Relaxed structures from a DFT study of Al(CH3CH(CH2)CH3) adsorbed on Al/Co-terminated CoAl(110)

They can include metastable forms and reference structures, such as a clean host or a free molecule. Learned potentials proposed many of the starting structures, and made any amorphous part.

A slab (Al33C4Co32H9), relaxed in rev-vdW-DF2 with the first 32 atoms held:
78
Lattice="9.8332 0 0 -3.2777 9.2708 0 0 0 25" pbc="T T F"
Al 0 0 6
Co 2.458 0 6
Al 4.917 0 6
Co 7.375 0 6
Co -0.819 2.318 6
Al 1.639 2.318 6
Co 4.097 2.318 6
Al 6.555 2.318 6
Al -1.639 4.635 6
Co 0.819 4.635 6
Al 3.278 4.635 6
Co 5.736 4.635 6
Co -2.458 6.953 6
Al 0 6.953 6
Co 2.458 6.953 6
Al 4.917 6.953 6
Co 0.819 1.159 8.007
Al 3.278 1.159 8.007
Co 5.736 1.159 8.007
Al 8.194 1.159 8.007
Al 0 3.477 8.007
Co 2.458 3.477 8.007
Al 4.917 3.477 8.007
Co 7.375 3.477 8.007
Co -0.819 5.794 8.007
Al 1.639 5.794 8.007
Co 4.097 5.794 8.007
Al 6.555 5.794 8.007
Al -1.639 8.112 8.007
Co 0.819 8.112 8.007
Al 3.278 8.112 8.007
Co 5.736 8.112 8.007
Co 2.462 0 9.996
Al 4.917 0.001 10.026
Co 7.368 0.001 9.999
Al 9.824 0.007 10.017
Co -0.822 2.325 10.001
Al 1.639 2.318 10.01
Co 4.1 2.311 10
Al 6.556 2.318 10.026
Al -1.64 4.635 10.028
Co 0.815 4.636 9.996
Al 3.287 4.629 10.016
Co 5.743 4.635 10.001
Co -2.457 6.95 9.997
Al -0.001 6.953 10.026
Co 2.457 6.957 9.995
Al 4.917 6.953 10.01
Co 0.813 1.19 11.934
Co 2.464 3.446 11.934
Co 4.128 5.8 11.934
Co 5.705 8.107 11.934
Co 5.733 1.155 11.953
Co 7.378 3.482 11.954
Co -0.805 5.815 11.992
Co 0.805 8.091 11.988
Al 8.195 1.158 12.141
Al 4.915 3.477 12.141
Al 1.691 5.758 12.059
Al -1.691 8.15 12.062
Al 3.276 1.132 12.168
Al 0.002 3.504 12.17
Al 6.58 5.805 12.171
Al 3.254 8.102 12.161
Al 0.003 6.957 13.914
H 2.657 6.502 15.183
H 1.819 8.962 15.283
C -0.054 6.937 15.888
H -0.361 5.915 16.178
H -0.888 7.601 16.186
C 2.396 6.406 16.254
H 2.141 5.35 16.439
C 1.607 8.799 16.354
H 4.065 0.207 16.637
C 1.239 7.338 16.622
H 3.304 6.643 16.829
H 2.504 9.095 16.919
H 1.059 7.231 17.709

A slab (Al33C4Co32H9), relaxed in rev-vdW-DF2 with the first 32 atoms held:
78
Lattice="9.8332 0 0 -3.2777 9.2708 0 0 0 25" pbc="T T F"
Al 0 0 6
Co 2.458 0 6
Al 4.917 0 6
Co 7.375 0 6
Co -0.819 2.318 6
Al 1.639 2.318 6
Co 4.097 2.318 6
Al 6.555 2.318 6
Al -1.639 4.635 6
Co 0.819 4.635 6
Al 3.278 4.635 6
Co 5.736 4.635 6
Co -2.458 6.953 6
Al 0 6.953 6
Co 2.458 6.953 6
Al 4.917 6.953 6
Co 0.819 1.159 8.007
Al 3.278 1.159 8.007
Co 5.736 1.159 8.007
Al 8.194 1.159 8.007
Al 0 3.477 8.007
Co 2.458 3.477 8.007
Al 4.917 3.477 8.007
Co 7.375 3.477 8.007
Co -0.819 5.794 8.007
Al 1.639 5.794 8.007
Co 4.097 5.794 8.007
Al 6.555 5.794 8.007
Al -1.639 8.112 8.007
Co 0.819 8.112 8.007
Al 3.278 8.112 8.007
Co 5.736 8.112 8.007
Co 2.465 0 10
Al 4.916 -0.001 10.026
Co 7.371 0 9.995
Co -0.821 2.321 9.997
Al 1.639 2.318 10.01
Co 4.099 2.314 9.996
Al 6.556 2.318 10.026
Al -1.638 4.636 10.027
Co 0.812 4.636 10.001
Al 3.268 4.642 10.017
Co 5.74 4.635 9.997
Co -2.456 6.946 10.001
Al 0 6.953 10.026
Co 2.456 6.96 9.999
Al 4.917 6.953 10.01
Al -3.268 9.264 10.017
Co 0.85 1.163 11.934
Co 2.427 3.473 11.934
Co 4.091 5.825 11.934
Co 5.742 8.081 11.934
Co 5.751 1.18 11.989
Co 7.36 3.456 11.992
Co -0.823 5.79 11.954
Co 0.822 8.117 11.953
Al 8.246 1.121 12.061
Al 4.864 3.514 12.062
Al 1.639 5.795 12.141
Al -1.64 8.113 12.141
Al 3.301 1.17 12.164
Al -0.025 3.466 12.17
Al 6.553 5.767 12.171
Al 3.278 8.138 12.162
Al 6.554 2.314 13.914
H 4.539 0.516 15.291
H 3.697 8.932 15.289
C 6.575 2.393 15.887
H 7.607 2.67 16.172
H 5.945 3.26 16.163
C 4.664 0.79 16.353
C 3.762 9.218 16.355
H 8.093 0.182 16.572
H 3.997 1.641 16.561
C 6.124 1.136 16.653
H 3.48 8.334 16.947
H 1.046 9.206 16.956
H 6.202 1.354 17.736

A slab (Al33C4Co32H9), relaxed in rev-vdW-DF2 with the first 32 atoms held:
78
Lattice="9.8332 0 0 -3.2777 9.2708 0 0 0 25" pbc="T T F"
Al 0 0 6
Co 2.458 0 6
Al 4.917 0 6
Co 7.375 0 6
Co -0.819 2.318 6
Al 1.639 2.318 6
Co 4.097 2.318 6
Al 6.555 2.318 6
Al -1.639 4.635 6
Co 0.819 4.635 6
Al 3.278 4.635 6
Co 5.736 4.635 6
Co -2.458 6.953 6
Al 0 6.953 6
Co 2.458 6.953 6
Al 4.917 6.953 6
Co 0.819 1.159 8.007
Al 3.278 1.159 8.007
Co 5.736 1.159 8.007
Al 8.194 1.159 8.007
Al 0 3.477 8.007
Co 2.458 3.477 8.007
Al 4.917 3.477 8.007
Co 7.375 3.477 8.007
Co -0.819 5.794 8.007
Al 1.639 5.794 8.007
Co 4.097 5.794 8.007
Al 6.555 5.794 8.007
Al -1.639 8.112 8.007
Co 0.819 8.112 8.007
Al 3.278 8.112 8.007
Co 5.736 8.112 8.007
Al 0 -0.001 10.01
Al 4.917 0 10.027
Co 7.372 0.007 10
Al 1.649 2.311 10.016
Co 4.104 2.318 10
Al 6.554 2.317 10.026
Co 9.009 2.317 9.995
Al -1.64 4.636 10.026
Co 0.818 4.64 9.995
Al 3.278 4.636 10.01
Co 5.737 4.632 9.997
Co -2.455 6.953 9.998
Al 0 6.954 10.027
Co 2.451 6.954 10
Al 4.907 6.96 10.017
Co -0.817 9.264 10.001
Co 0.825 1.128 11.934
Co 2.489 3.482 11.934
Co 4.066 5.79 11.935
Co 5.73 8.143 11.935
Co 5.739 1.165 11.954
Co 7.389 3.496 11.989
Co -0.834 5.773 11.991
Co 0.815 8.107 11.954
Al 3.277 1.16 12.14
Al 0.053 3.439 12.052
Al 6.504 5.83 12.066
Al 3.278 8.112 12.14
Al 8.195 1.185 12.168
Al 4.941 3.487 12.169
Al 1.614 5.785 12.165
Al -1.641 8.085 12.17
Al -1.627 4.624 13.914
H -0.067 2.373 15.156
H 1.101 4.655 15.229
C 8.167 4.613 15.89
C -0.314 2.491 16.227
H 7.234 4.094 16.18
H -1.783 5.664 16.214
C 0.837 4.729 16.3
H 8.589 1.932 16.418
H 0.746 5.798 16.547
C -0.458 3.969 16.596
H 0.496 2.013 16.798
H 1.682 4.315 16.871
H -0.637 4.026 17.687

A slab (Al33C4Co32H9), relaxed in rev-vdW-DF2 with the first 32 atoms held:
78
Lattice="9.8332 0 0 -3.2777 9.2708 0 0 0 25" pbc="T T F"
Al 0 0 6
Co 2.458 0 6
Al 4.917 0 6
Co 7.375 0 6
Co -0.819 2.318 6
Al 1.639 2.318 6
Co 4.097 2.318 6
Al 6.555 2.318 6
Al -1.639 4.635 6
Co 0.819 4.635 6
Al 3.278 4.635 6
Co 5.736 4.635 6
Co -2.458 6.953 6
Al 0 6.953 6
Co 2.458 6.953 6
Al 4.917 6.953 6
Co 0.819 1.159 8.007
Al 3.278 1.159 8.007
Co 5.736 1.159 8.007
Al 8.194 1.159 8.007
Al 0 3.477 8.007
Co 2.458 3.477 8.007
Al 4.917 3.477 8.007
Co 7.375 3.477 8.007
Co -0.819 5.794 8.007
Al 1.639 5.794 8.007
Co 4.097 5.794 8.007
Al 6.555 5.794 8.007
Al -1.639 8.112 8.007
Co 0.819 8.112 8.007
Al 3.278 8.112 8.007
Co 5.736 8.112 8.007
Al 0 0 10.01
Al 4.917 0 10.027
Co 7.372 0.007 10
Al 1.648 2.311 10.016
Co 4.105 2.318 10.001
Al 6.555 2.317 10.027
Co 9.009 2.318 9.995
Al -1.64 4.636 10.026
Co 0.818 4.64 9.995
Al 3.278 4.636 10.01
Co 5.737 4.632 9.997
Co -2.455 6.953 9.997
Al 0 6.955 10.026
Co 2.451 6.954 10
Al 4.907 6.96 10.017
Co -0.817 9.264 10.001
Co 0.825 1.128 11.934
Co 2.489 3.482 11.934
Co 4.066 5.79 11.934
Co 5.73 8.143 11.935
Co 5.739 1.165 11.954
Co 7.39 3.498 11.992
Co -0.833 5.775 11.989
Co 0.815 8.107 11.954
Al 3.276 1.16 12.14
Al 0.052 3.44 12.054
Al 6.503 5.832 12.065
Al 3.278 8.112 12.14
Al 8.195 1.186 12.168
Al 4.941 3.488 12.17
Al 1.614 5.785 12.165
Al -1.641 8.086 12.17
Al -1.626 4.634 13.914
H -0.23 2.302 15.206
H 1.104 4.492 15.203
C 8.179 4.668 15.89
H 7.216 4.222 16.201
H -1.696 5.733 16.186
C -0.451 2.467 16.276
C 0.856 4.62 16.273
H 8.419 1.981 16.496
H 0.842 5.7 16.485
C -0.486 3.962 16.603
H 0.333 1.95 16.851
H 1.676 4.167 16.851
H -0.648 4.062 17.694
